Relaxed structures: Pbca HfO2(010) on R-3c Ga2O3(01-12)

1 cell of HfO2(010) on 1 of Ga2O3(01-12), with [100] along [2-1-10]; the film is strained by +2.0% and −1.0% in the plane and −0.5% along its normal. The learned potential PET-MAD placed the film on the substrate, for up to three pairs of terminations. DFT then relaxed up to 6 Å on each side of the interface, with the rest of the substrate held and the rest of the film rigid, and the same atoms of each slab alone.

The strained slab of Pbca HfO2(010) alone (16 Hf and 32 O atoms), relaxed in r2SCAN+rVV10:
48
Lattice="4.9855 0 0 0 5.3197 0 0 0 33.6" pbc="T T F"
O 0.682 2.09 7.294
O 3.174 3.171 7.294
Hf 2.355 1.652 8.258
Hf 4.848 3.607 8.258
O 3.642 0.093 9.067
O 1.15 5.167 9.067
O 1.222 2.642 9.683
O 3.715 2.617 9.683
Hf 4.934 1.062 10.496
Hf 2.441 4.197 10.496
O 1.838 0.633 11.43
O 4.33 4.626 11.43
O 4.349 1.947 12.259
O 1.856 3.312 12.259
Hf 2.452 1.497 13.183
Hf 4.945 3.762 13.183
O 1.166 0.036 14.084
O 3.658 5.223 14.083
O 1.188 2.568 14.561
O 3.68 2.692 14.56
Hf 4.887 1.104 15.461
Hf 2.394 4.155 15.461
O 2.994 0.642 16.387
O 0.503 4.619 16.389
O 0.503 1.959 17.212
O 2.995 3.302 17.213
Hf 2.395 1.497 18.139
Hf 4.887 3.763 18.14
O 3.681 0.035 19.04
O 1.19 5.225 19.04
O 3.658 2.564 19.518
O 1.166 2.696 19.517
Hf 4.946 1.104 20.418
Hf 2.453 4.155 20.418
O 1.849 0.649 21.349
O 4.342 4.611 21.348
O 4.326 1.969 22.176
O 1.832 3.291 22.175
Hf 2.44 1.541 23.108
Hf 4.932 3.718 23.107
O 1.222 5.299 23.927
O 3.714 5.28 23.926
O 3.64 2.75 24.548
O 1.147 2.509 24.55
Hf 4.839 0.948 25.345
Hf 2.346 4.31 25.343
O 3.19 0.489 26.334
O 0.698 4.773 26.337
